Relaxed structures from a DFT study of Ti on Hf's site in HfO2 (Pca21)

They can include metastable forms and reference structures, such as a clean host or a free molecule. Learned potentials proposed many of the starting structures, and made any amorphous part.

A periodic cell (Hf47O96Ti), relaxed in HSE06:
144
Lattice="-5.245 -10.0681 5.0615 -5.245 5.0341 -10.1229 5.245 -5.0341 -10.1229" pbc="T T T"
Hf -0.173 -1.175 -17.698
O -1.411 -4.844 -16.465
O -1.419 0.183 -16.433
O -0.714 -2.174 -15.882
Hf 0.17 -3.87 -15.177
Hf -2.465 -1.187 -15.181
Hf -2.44 -6.182 -15.149
O -1.149 -4.905 -13.968
O -3.756 -5.134 -13.856
O -3.83 -0.208 -13.905
O -1.215 0.107 -13.9
O -4.527 -7.868 -13.389
O -1.909 -7.225 -13.372
O 0.705 -2.86 -13.37
O -4.514 -2.876 -13.319
O -1.964 -2.32 -13.312
Hf -0.18 -6.187 -12.66
Hf -2.795 -8.889 -12.642
Hf -5.394 -6.198 -12.631
Hf 2.462 -3.856 -12.644
Ti -2.858 -3.773 -12.6
Hf -0.157 -1.199 -12.618
Hf -2.795 1.169 -12.639
O -1.473 -4.789 -11.46
O -4.04 -10.251 -11.377
O -1.412 -9.872 -11.382
O -4.043 -5.207 -11.375
O 1.198 -5.209 -11.386
O 3.832 -4.85 -11.382
O -4.036 -0.187 -11.377
O -1.419 0.182 -11.379
O -3.317 -2.872 -10.916
O -3.343 -7.888 -10.841
O -5.95 -7.211 -10.84
O -0.717 -7.175 -10.839
O 1.914 -2.854 -10.842
O -5.949 -2.168 -10.839
O -0.695 -2.147 -10.806
O -3.331 2.176 -10.844
Hf -2.465 -6.174 -10.157
Hf -2.451 -11.242 -10.113
Hf -5.079 -8.901 -10.099
Hf 0.16 -8.874 -10.118
Hf 2.789 -6.205 -10.112
Hf -5.084 -3.865 -10.124
Hf 0.159 -3.854 -10.126
Hf -2.457 -1.177 -10.114
Hf -5.077 1.18 -10.112
O -1.209 -9.875 -8.851
O -3.839 -5.221 -8.854
O 1.404 -5.219 -8.855
O -6.453 -4.854 -8.853
O -1.221 -4.845 -8.883
O -3.833 -0.18 -8.854
O -6.46 0.188 -8.862
O -1.212 0.184 -8.855
O -3.828 -10.255 -8.849
O 4.035 -4.844 -8.846
O -1.911 -12.238 -8.311
O -4.549 -7.909 -8.3
O 0.703 -7.892 -8.315
O -7.152 -7.231 -8.322
O -1.924 -7.197 -8.314
O 3.327 -7.206 -8.306
O 0.706 -2.865 -8.31
O -4.521 -2.846 -8.345
O -7.156 -2.176 -8.323
O -1.917 -2.176 -8.316
O -4.541 2.176 -8.306
Hf -0.168 -11.236 -7.579
Hf -2.784 -8.886 -7.586
Hf 2.449 -8.893 -7.585
Hf -5.413 -6.212 -7.583
Hf -0.178 -6.21 -7.595
Hf -2.797 -3.86 -7.588
Hf 2.454 -3.856 -7.586
Hf -8.037 -3.848 -7.574
Hf -5.418 -1.175 -7.59
Hf -0.168 -1.178 -7.588
Hf -2.791 1.177 -7.58
O -4.037 -10.258 -6.325
O 1.211 -10.259 -6.293
O -1.408 -9.878 -6.316
O -9.278 -5.22 -6.317
O -4.034 -5.219 -6.323
O 1.217 -5.231 -6.319
O -6.656 -4.855 -6.324
O -1.406 -4.849 -6.336
O -4.03 -0.192 -6.325
O -1.406 0.186 -6.322
O -0.71 -12.246 -5.784
O -3.327 -7.896 -5.776
O 1.912 -7.891 -5.79
O -5.954 -7.211 -5.779
O -0.695 -7.207 -5.77
O -8.569 -2.856 -5.774
O -3.328 -2.861 -5.787
O 1.916 -2.866 -5.777
O -5.955 -2.181 -5.801
O -0.703 -2.179 -5.784
O -3.323 2.178 -5.783
Hf 0.178 -13.921 -5.053
Hf -5.074 -8.893 -5.054
Hf -2.447 -6.21 -5.056
Hf -5.078 -3.852 -5.052
Hf 0.171 -3.862 -5.057
Hf -2.448 -1.176 -5.054
Hf -2.442 -11.246 -5.049
Hf 0.194 -8.887 -5.025
Hf -7.697 -6.207 -5.049
O -3.827 -10.252 -3.793
O -1.187 -9.892 -3.786
O -9.082 -5.217 -3.784
O -3.83 -5.222 -3.79
O -6.454 -4.851 -3.792
O -1.211 -4.85 -3.798
O -3.801 -0.176 -3.791
O -1.197 0.185 -3.79
O -1.9 -7.218 -3.255
O -4.533 -2.849 -3.259
O -1.907 -2.176 -3.251
O -1.912 -12.24 -3.242
O -4.536 -7.894 -3.249
O -7.159 -7.207 -3.247
O 0.709 -2.869 -3.249
Hf -2.792 -8.894 -2.522
Hf -5.412 -6.208 -2.521
Hf -0.172 -6.207 -2.516
Hf -2.797 -3.853 -2.526
Hf -0.165 -1.177 -2.521
O -4.032 -10.257 -1.26
O -1.414 -9.88 -1.257
O -4.037 -5.211 -1.257
O -1.412 -4.846 -1.267
O -3.327 -7.891 -0.725
O -5.947 -7.204 -0.717
O -3.335 -2.852 -0.72
O -0.71 -2.172 -0.715
Hf -2.452 -11.247 0.008
Hf -5.071 -8.891 0.01
Hf -2.456 -6.204 0.007
O -3.826 -10.255 1.275
O -3.838 -5.218 1.277
O -4.535 -7.89 1.813

A periodic cell (Hf47O96Ti, charge -1, net moment 1 μB), relaxed in HSE06:
144
Lattice="-5.245 -10.0681 5.0615 -5.245 5.0341 -10.1229 5.245 -5.0341 -10.1229" pbc="T T T"
Hf -0.169 -1.173 -17.719
O -1.409 0.186 -16.459
O -1.406 -4.844 -16.444
O -0.703 -2.172 -15.912
Hf -2.449 -6.207 -15.176
Hf 0.177 -3.849 -15.171
Hf -2.447 -1.172 -15.177
O -3.835 -5.218 -13.914
O -1.21 -4.85 -13.914
O -3.834 -0.19 -13.915
O -1.21 0.191 -13.934
O -4.541 -7.895 -13.375
O -1.917 -7.209 -13.372
O -4.541 -2.862 -13.37
O 0.703 -2.857 -13.363
O -1.914 -2.178 -13.384
Hf -2.792 -8.902 -12.656
Hf -5.422 -6.206 -12.65
Hf -0.174 -6.209 -12.644
Hf 2.445 -3.854 -12.645
Hf -2.792 -3.849 -12.639
Hf -0.167 -1.144 -12.621
Hf -2.786 1.166 -12.642
O -4.03 -10.259 -11.393
O -1.411 -9.874 -11.38
O -4.037 -5.224 -11.382
O 1.21 -5.225 -11.384
O -1.415 -4.854 -11.381
O 3.834 -4.847 -11.391
O -4.051 -0.183 -11.385
O -1.445 0.146 -11.428
O -3.327 -7.895 -10.853
O -5.953 -7.208 -10.849
O -0.705 -7.206 -10.833
O -3.332 -2.857 -10.84
O 1.924 -2.875 -10.829
O -5.95 -2.17 -10.831
O -0.707 -2.186 -10.84
O -3.345 2.166 -10.838
Hf -2.452 -11.24 -10.114
Hf -5.072 -8.895 -10.127
Hf 0.163 -8.898 -10.114
Hf -2.459 -6.215 -10.107
Hf 2.789 -6.206 -10.12
Hf -5.074 -3.864 -10.108
Hf 0.169 -3.858 -10.112
Hf -2.439 -1.15 -10.125
Hf -5.083 1.174 -10.118
O -3.841 -10.251 -8.862
O -1.214 -9.886 -8.851
O -3.827 -5.214 -8.85
O 1.409 -5.223 -8.851
O -1.211 -4.847 -8.85
O 4.029 -4.844 -8.863
O -3.849 -0.193 -8.858
O -6.465 0.187 -8.851
O -1.232 0.215 -8.88
O -6.454 -4.858 -8.843
O -1.919 -12.239 -8.303
O -4.535 -7.886 -8.337
O 0.705 -7.898 -8.306
O -7.17 -7.211 -8.313
O -1.918 -7.209 -8.3
O 3.328 -7.207 -8.315
O -4.542 -2.862 -8.3
O 0.702 -2.854 -8.31
O -7.162 -2.174 -8.303
O -1.916 -2.166 -8.31
O -4.541 2.169 -8.312
Hf -0.172 -11.244 -7.583
Hf -2.822 -8.897 -7.556
Hf 2.452 -8.893 -7.585
Hf -0.176 -6.212 -7.58
Hf -8.035 -3.868 -7.583
Hf -2.791 -3.855 -7.585
Hf 2.446 -3.85 -7.587
Hf -5.414 -1.172 -7.585
Hf -0.176 -1.137 -7.626
Hf -2.784 1.168 -7.603
Hf -5.425 -6.246 -7.548
O -4.003 -10.275 -6.325
O 1.22 -10.258 -6.322
O -1.393 -9.873 -6.323
O -9.277 -5.223 -6.33
O -4.036 -5.222 -6.319
O 1.208 -5.217 -6.323
O -6.655 -4.851 -6.313
O -1.417 -4.852 -6.321
O -4.026 -0.186 -6.325
O -1.403 0.195 -6.332
O -0.708 -12.238 -5.778
O -3.331 -7.905 -5.772
O 1.917 -7.894 -5.781
O -5.971 -7.244 -5.772
O -0.702 -7.204 -5.769
O -8.57 -2.862 -5.777
O -3.329 -2.861 -5.774
O 1.92 -2.865 -5.773
O -5.949 -2.171 -5.775
O -0.706 -2.167 -5.789
O -3.321 2.169 -5.771
Hf 0.171 -13.927 -5.061
Hf -2.474 -11.224 -5.065
Hf 0.171 -8.895 -5.055
Hf -7.673 -6.24 -5.052
Hf -2.467 -6.227 -5.053
Hf -5.076 -3.862 -5.053
Hf 0.163 -3.851 -5.056
Hf -2.445 -1.173 -5.062
Ti -5.028 -8.873 -5.009
O -3.847 -10.247 -3.8
O -1.22 -9.877 -3.796
O -9.084 -5.223 -3.8
O -3.834 -5.216 -3.792
O -6.454 -4.847 -3.79
O -1.213 -4.843 -3.79
O -3.835 -0.188 -3.792
O -1.212 0.188 -3.798
O 0.696 -2.861 -3.25
O -1.922 -2.17 -3.251
O -1.924 -12.233 -3.243
O -4.528 -7.887 -3.22
O -7.177 -7.186 -3.217
O -1.915 -7.202 -3.241
O -4.542 -2.862 -3.243
Hf -2.812 -8.891 -2.536
Hf -5.409 -6.223 -2.525
Hf -0.172 -6.208 -2.525
Hf -2.794 -3.859 -2.525
Hf -0.169 -1.175 -2.527
O -4.032 -10.259 -1.266
O -1.409 -9.876 -1.26
O -4.032 -5.223 -1.26
O -1.417 -4.847 -1.259
O -3.324 -7.902 -0.704
O -5.944 -7.198 -0.7
O -3.331 -2.862 -0.715
O -0.713 -2.171 -0.721
Hf -2.448 -11.241 0.004
Hf -5.071 -8.894 0.004
Hf -2.453 -6.214 0.009
O -3.835 -10.256 1.264
O -3.837 -5.223 1.271
O -4.539 -7.901 1.82

A periodic cell (Hf47O96Ti, charge -2, net moment 2 μB), relaxed in HSE06:
144
Lattice="-5.245 -10.0681 5.0615 -5.245 5.0341 -10.1229 5.245 -5.0341 -10.1229" pbc="T T T"
Hf -0.177 -1.136 -17.746
O -1.414 -4.85 -16.449
O -1.401 0.2 -16.434
O -0.707 -2.167 -15.897
Hf -2.469 -6.226 -15.186
Hf 0.167 -3.853 -15.181
Hf -2.443 -1.17 -15.178
O -3.839 -5.219 -13.92
O -1.211 -4.834 -13.909
O -3.833 -0.184 -13.912
O -1.211 0.19 -13.909
O -1.911 -7.211 -13.377
O -4.541 -2.862 -13.364
O 0.694 -2.863 -13.372
O -1.925 -2.167 -13.363
O -4.51 -7.888 -13.265
Hf -2.828 -8.902 -12.66
Hf -0.178 -6.211 -12.651
Hf -2.796 -3.864 -12.652
Hf -5.414 -6.23 -12.648
Hf 2.461 -3.871 -12.64
Hf -0.166 -1.175 -12.648
Hf -2.8 1.185 -12.634
O -4.037 -10.261 -11.364
O -1.407 -9.878 -11.386
O -4.032 -5.226 -11.383
O 1.184 -5.217 -11.386
O 3.779 -4.922 -11.441
O -1.421 -4.849 -11.383
O -4.035 -0.199 -11.383
O -1.407 0.184 -11.389
O -3.308 -7.918 -10.789
O -5.942 -7.189 -10.81
O -0.704 -7.203 -10.83
O -3.328 -2.869 -10.835
O 1.898 -2.872 -10.838
O -5.944 -2.177 -10.846
O -0.711 -2.172 -10.842
O -3.308 2.132 -10.799
Hf -2.449 -11.238 -10.119
Hf -5.073 -8.89 -10.113
Hf 0.172 -8.903 -10.11
Hf -2.454 -6.216 -10.113
Hf 2.806 -6.188 -10.115
Hf -5.084 -3.867 -10.116
Hf 0.161 -3.864 -10.122
Hf -2.455 -1.174 -10.122
Hf -5.075 1.174 -10.104
O -3.839 -5.226 -8.854
O 1.37 -5.238 -8.86
O -6.458 -4.858 -8.856
O -1.228 -4.842 -8.853
O -6.451 0.175 -8.854
O -1.216 0.185 -8.866
O -3.838 -10.258 -8.849
O -1.214 -9.89 -8.846
O 3.947 -4.856 -8.831
O -3.833 -0.204 -8.85
O -1.93 -12.248 -8.324
O -4.547 -7.898 -8.293
O 0.696 -7.895 -8.3
O -7.17 -7.202 -8.296
O -1.919 -7.196 -8.293
O 3.335 -7.229 -8.317
O -4.534 -2.869 -8.307
O 0.705 -2.868 -8.313
O -7.138 -2.188 -8.329
O -1.914 -2.174 -8.315
O -4.557 2.15 -8.289
Hf -2.792 -8.895 -7.588
Hf 2.452 -8.894 -7.586
Hf -5.421 -6.203 -7.58
Hf -0.168 -6.202 -7.586
Hf -8.079 -3.854 -7.553
Hf -2.791 -3.86 -7.589
Hf 2.463 -3.877 -7.609
Hf -5.416 -1.181 -7.583
Hf -0.164 -1.173 -7.603
Hf -2.801 1.184 -7.589
Hf -0.184 -11.286 -7.537
O -9.177 -5.316 -6.357
O -4.031 -10.253 -6.329
O 1.203 -10.225 -6.329
O -1.415 -9.828 -6.317
O -4.016 -5.223 -6.325
O 1.223 -5.216 -6.325
O -6.616 -4.816 -6.324
O -1.4 -4.835 -6.323
O -4.029 -0.186 -6.321
O -1.405 0.184 -6.341
O -8.546 -2.799 -5.862
O -0.752 -12.192 -5.808
O -3.329 -7.887 -5.775
O 1.917 -7.884 -5.772
O -5.955 -7.199 -5.78
O -0.696 -7.185 -5.765
O -3.319 -2.861 -5.783
O 1.927 -2.864 -5.763
O -5.921 -2.153 -5.763
O -0.696 -2.168 -5.79
O -3.324 2.167 -5.772
Hf -2.418 -11.267 -5.065
Hf -5.074 -8.888 -5.061
Hf 0.164 -8.891 -5.059
Hf -7.722 -6.179 -5.065
Hf -2.447 -6.201 -5.056
Hf -5.073 -3.857 -5.059
Hf -2.442 -1.171 -5.055
Ti 0.205 -13.942 -5.012
Hf 0.182 -3.844 -5.046
O -3.847 -10.252 -3.801
O -1.214 -9.876 -3.793
O -3.833 -5.214 -3.794
O -6.466 -4.845 -3.802
O -1.208 -4.848 -3.793
O -3.833 -0.193 -3.792
O -1.21 0.197 -3.815
O -9.083 -5.297 -3.738
O -4.537 -7.891 -3.258
O -1.916 -7.207 -3.254
O -1.908 -2.185 -3.271
O -1.933 -12.22 -3.221
O -7.155 -7.216 -3.24
O -4.54 -2.863 -3.244
O 0.703 -2.859 -3.23
Hf -2.791 -8.904 -2.542
Hf -5.427 -6.206 -2.531
Hf -0.173 -6.209 -2.525
Hf -2.791 -3.847 -2.516
Hf -0.163 -1.135 -2.491
O -4.026 -10.26 -1.279
O -1.413 -9.871 -1.259
O -4.039 -5.225 -1.265
O -1.416 -4.859 -1.261
O -3.325 -7.895 -0.747
O -5.956 -7.206 -0.733
O -3.333 -2.86 -0.72
O -0.703 -2.195 -0.715
Hf -2.454 -11.236 0.011
Hf -5.071 -8.893 -0.014
Hf -2.456 -6.22 0.015
O -3.854 -10.243 1.243
O -3.815 -5.203 1.26
O -4.528 -7.866 1.747

A periodic cell (Hf47O96Ti), relaxed in DD-r2SCAN (21.2% exact exchange):
144
Lattice="-5.2256 -10.0338 5.043 -5.2256 5.0169 -10.086 5.2256 -5.0169 -10.086" pbc="T T T"
Hf -0.173 -1.17 -17.637
O -1.399 -4.822 -16.403
O -1.407 0.188 -16.376
O -0.706 -2.159 -15.815
Hf -2.436 -6.162 -15.099
Hf 0.164 -3.858 -15.123
Hf -2.457 -1.182 -15.127
O -1.177 -4.86 -13.901
O -3.825 -0.212 -13.858
O -1.22 0.117 -13.852
O -3.758 -5.131 -13.813
O -4.517 -7.851 -13.331
O -1.909 -7.19 -13.315
O -4.498 -2.877 -13.264
O 0.696 -2.859 -13.311
O -1.96 -2.298 -13.256
Hf -2.785 -8.862 -12.599
Hf -5.375 -6.175 -12.59
Hf -0.184 -6.162 -12.616
Ti -2.832 -3.78 -12.568
Hf 2.449 -3.846 -12.601
Hf -0.16 -1.193 -12.576
Hf -2.785 1.163 -12.596
O -1.458 -4.768 -11.413
O -4.018 -10.223 -11.339
O -1.4 -9.835 -11.343
O -4.015 -5.196 -11.343
O 1.2 -5.199 -11.347
O 3.824 -4.828 -11.344
O -4.014 -0.193 -11.34
O -1.408 0.186 -11.341
O -3.296 -2.873 -10.867
O -3.324 -7.871 -10.792
O -5.921 -7.178 -10.791
O -0.708 -7.144 -10.791
O 1.913 -2.854 -10.792
O -5.921 -2.154 -10.79
O -0.685 -2.134 -10.758
O -3.314 2.16 -10.795
Hf -2.445 -11.203 -10.078
Hf -5.062 -8.873 -10.066
Hf 0.158 -8.848 -10.084
Hf -2.457 -6.155 -10.118
Hf 2.777 -6.182 -10.078
Hf -5.06 -3.853 -10.095
Hf 0.157 -3.843 -10.09
Hf -2.451 -1.176 -10.082
Hf -5.06 1.172 -10.079
O -1.224 -4.824 -8.85
O -3.824 -10.227 -8.819
O -1.214 -9.837 -8.823
O -3.833 -5.209 -8.827
O 1.391 -5.207 -8.825
O -6.438 -4.83 -8.826
O 4.011 -4.823 -8.817
O -3.828 -0.187 -8.825
O -6.445 0.193 -8.83
O -1.217 0.189 -8.825
O -1.912 -12.19 -8.27
O -4.539 -7.889 -8.26
O 0.693 -7.873 -8.275
O -7.133 -7.197 -8.282
O -1.923 -7.167 -8.273
O 3.307 -7.174 -8.266
O 0.696 -2.863 -8.269
O -4.511 -2.845 -8.305
O -7.137 -2.161 -8.28
O -1.917 -2.163 -8.275
O -4.532 2.16 -8.267
Hf -0.169 -11.197 -7.555
Hf -2.776 -8.86 -7.56
Hf 2.44 -8.865 -7.561
Hf -5.394 -6.188 -7.559
Hf -0.177 -6.187 -7.569
Hf -2.786 -3.851 -7.562
Hf -8.007 -3.84 -7.551
Hf 2.444 -3.845 -7.56
Hf -5.397 -1.169 -7.564
Hf -0.169 -1.172 -7.563
Hf -2.782 1.17 -7.556
O -4.015 -10.229 -6.305
O 1.213 -10.23 -6.276
O -1.396 -9.839 -6.297
O -9.237 -5.209 -6.299
O -4.012 -5.208 -6.303
O 1.219 -5.218 -6.299
O -6.624 -4.831 -6.304
O -1.395 -4.827 -6.314
O -4.01 -0.196 -6.304
O -1.395 0.19 -6.302
O -0.701 -12.196 -5.753
O 1.91 -7.872 -5.761
O -3.312 -2.859 -5.756
O -5.926 -2.163 -5.765
O -0.697 -2.164 -5.753
O -3.308 2.162 -5.75
O -3.31 -7.877 -5.745
O -5.928 -7.179 -5.749
O -0.688 -7.175 -5.738
O -8.533 -2.854 -5.745
O 1.914 -2.864 -5.745
Hf 0.175 -13.877 -5.038
Hf -2.436 -11.206 -5.034
Hf -5.059 -8.866 -5.038
Hf 0.19 -8.859 -5.011
Hf -7.67 -6.185 -5.034
Hf -2.44 -6.188 -5.04
Hf 0.168 -3.851 -5.04
Hf -5.06 -3.841 -5.034
Hf -2.443 -1.17 -5.039
O -3.823 -10.224 -3.782
O -1.194 -9.852 -3.776
O -9.057 -5.206 -3.774
O -3.825 -5.21 -3.779
O -6.44 -4.829 -3.78
O -1.214 -4.829 -3.785
O -3.807 -0.184 -3.781
O -1.206 0.19 -3.779
O -1.912 -12.191 -3.221
O -4.526 -7.875 -3.228
O -7.141 -7.176 -3.225
O -1.899 -7.188 -3.233
O 0.698 -2.867 -3.227
O -4.526 -2.847 -3.234
O -1.909 -2.161 -3.23
Hf -2.782 -8.867 -2.516
Hf -5.393 -6.186 -2.514
Hf -0.168 -6.189 -2.51
Hf -2.787 -3.843 -2.518
Hf -0.166 -1.172 -2.515
O -4.01 -10.229 -1.26
O -1.4 -9.84 -1.258
O -4.016 -5.201 -1.256
O -1.4 -4.825 -1.264
O -3.31 -7.873 -0.712
O -5.921 -7.173 -0.704
O -3.316 -2.852 -0.706
O -0.702 -2.158 -0.703
Hf -2.443 -11.206 0.005
Hf -5.055 -8.864 0.007
Hf -2.448 -6.182 0.005
O -3.823 -10.227 1.266
O -3.833 -5.207 1.268
O -4.526 -7.872 1.816

A periodic cell (Hf47O96Ti, charge -1, net moment 1 μB), relaxed in DD-r2SCAN (21.2% exact exchange):
144
Lattice="-5.2256 -10.0338 5.043 -5.2256 5.0169 -10.086 5.2256 -5.0169 -10.086" pbc="T T T"
Hf -0.167 -1.167 -17.656
O -1.392 -4.821 -16.386
O -1.396 0.191 -16.401
O -0.694 -2.157 -15.842
Hf -2.441 -6.184 -15.122
Hf 0.176 -3.839 -15.118
Hf -2.439 -1.166 -15.124
O -3.828 -5.206 -13.865
O -1.213 -4.827 -13.865
O -3.827 -0.194 -13.866
O -1.214 0.197 -13.884
O -4.53 -7.875 -13.316
O -1.915 -7.177 -13.313
O -4.53 -2.86 -13.31
O 0.695 -2.855 -13.303
O -1.912 -2.162 -13.323
Hf -2.78 -8.873 -12.612
Hf -5.4 -6.182 -12.606
Hf -0.172 -6.186 -12.6
Hf -2.78 -3.838 -12.594
Hf 2.438 -3.843 -12.601
Hf -0.165 -1.138 -12.577
Hf -2.773 1.161 -12.597
O -4.007 -10.23 -11.354
O 3.829 -4.825 -11.351
O -1.427 0.157 -11.383
O -1.398 -9.835 -11.341
O -4.013 -5.211 -11.342
O 1.214 -5.213 -11.345
O -1.401 -4.831 -11.342
O -4.026 -0.188 -11.346
O -3.308 -7.876 -10.804
O -5.925 -7.176 -10.799
O -0.695 -7.174 -10.783
O -3.312 -2.855 -10.79
O 1.924 -2.874 -10.778
O -5.921 -2.155 -10.781
O -0.698 -2.17 -10.79
O -3.326 2.152 -10.787
Hf -2.443 -11.199 -10.079
Hf -5.054 -8.866 -10.092
Hf 0.163 -8.87 -10.079
Hf -2.45 -6.192 -10.072
Hf 2.778 -6.183 -10.084
Hf -5.055 -3.852 -10.073
Hf 0.168 -3.847 -10.077
Hf -2.43 -1.144 -10.09
Hf -5.064 1.168 -10.083
O -3.835 -10.222 -8.832
O -1.217 -9.845 -8.821
O -3.821 -5.203 -8.82
O 1.395 -5.211 -8.821
O -6.438 -4.835 -8.814
O -1.214 -4.825 -8.82
O 4.006 -4.822 -8.832
O -3.842 -0.198 -8.828
O -6.449 0.192 -8.821
O -1.235 0.218 -8.848
O -1.918 -12.189 -8.262
O -4.523 -7.867 -8.298
O 0.697 -7.879 -8.264
O -7.149 -7.178 -8.273
O -1.917 -7.177 -8.259
O 3.31 -7.175 -8.273
O -4.532 -2.86 -8.258
O 0.693 -2.853 -8.269
O -7.142 -2.158 -8.262
O -1.915 -2.151 -8.269
O -4.53 2.154 -8.27
Hf -0.171 -11.203 -7.557
Hf 2.444 -8.865 -7.559
Hf -0.174 -6.188 -7.554
Hf -8.004 -3.856 -7.558
Hf -2.779 -3.844 -7.558
Hf 2.438 -3.839 -7.561
Hf -5.392 -1.166 -7.559
Hf -0.174 -1.133 -7.598
Hf -2.773 1.163 -7.577
Hf -2.81 -8.869 -7.531
Hf -5.403 -6.222 -7.523
O -3.979 -10.248 -6.306
O 1.224 -10.229 -6.301
O -1.38 -9.834 -6.302
O -9.233 -5.211 -6.309
O -4.013 -5.21 -6.298
O 1.213 -5.206 -6.302
O -6.622 -4.827 -6.294
O -1.404 -4.83 -6.3
O -4.003 -0.191 -6.304
O -1.389 0.2 -6.311
O -0.697 -2.152 -5.756
O -0.699 -12.189 -5.746
O -3.312 -7.886 -5.741
O 1.917 -7.875 -5.749
O -5.943 -7.21 -5.742
O -0.693 -7.172 -5.738
O -8.531 -2.86 -5.745
O -3.31 -2.858 -5.743
O 1.919 -2.863 -5.742
O -5.92 -2.155 -5.743
O -3.302 2.154 -5.739
Hf 0.171 -13.882 -5.044
Hf -2.464 -11.185 -5.048
Hf 0.17 -8.867 -5.038
Ti -5.016 -8.85 -4.995
Hf -7.646 -6.215 -5.036
Hf -2.458 -6.205 -5.037
Hf -5.057 -3.85 -5.036
Hf 0.163 -3.84 -5.039
Hf -2.437 -1.167 -5.045
O -3.84 -10.218 -3.79
O -1.222 -9.838 -3.785
O -9.058 -5.211 -3.789
O -3.827 -5.204 -3.78
O -6.438 -4.824 -3.779
O -1.216 -4.821 -3.778
O -3.828 -0.193 -3.781
O -1.216 0.193 -3.786
O -1.923 -12.184 -3.22
O -4.517 -7.867 -3.197
O -7.156 -7.154 -3.196
O -1.913 -7.171 -3.219
O -4.531 -2.859 -3.221
O 0.689 -2.859 -3.227
O -1.92 -2.155 -3.228
Hf -2.801 -8.863 -2.529
Hf -5.388 -6.2 -2.518
Hf -0.17 -6.185 -2.517
Hf -2.782 -3.848 -2.517
Hf -0.167 -1.169 -2.519
O -4.009 -10.23 -1.264
O -1.396 -9.837 -1.259
O -4.009 -5.212 -1.257
O -1.403 -4.825 -1.257
O -3.304 -7.884 -0.69
O -5.915 -7.166 -0.687
O -3.312 -2.86 -0.701
O -0.704 -2.156 -0.707
Hf -2.44 -11.201 0.002
Hf -5.053 -8.865 0.002
Hf -2.444 -6.19 0.007
O -3.828 -10.227 1.257
O -3.83 -5.211 1.264
O -4.528 -7.881 1.824
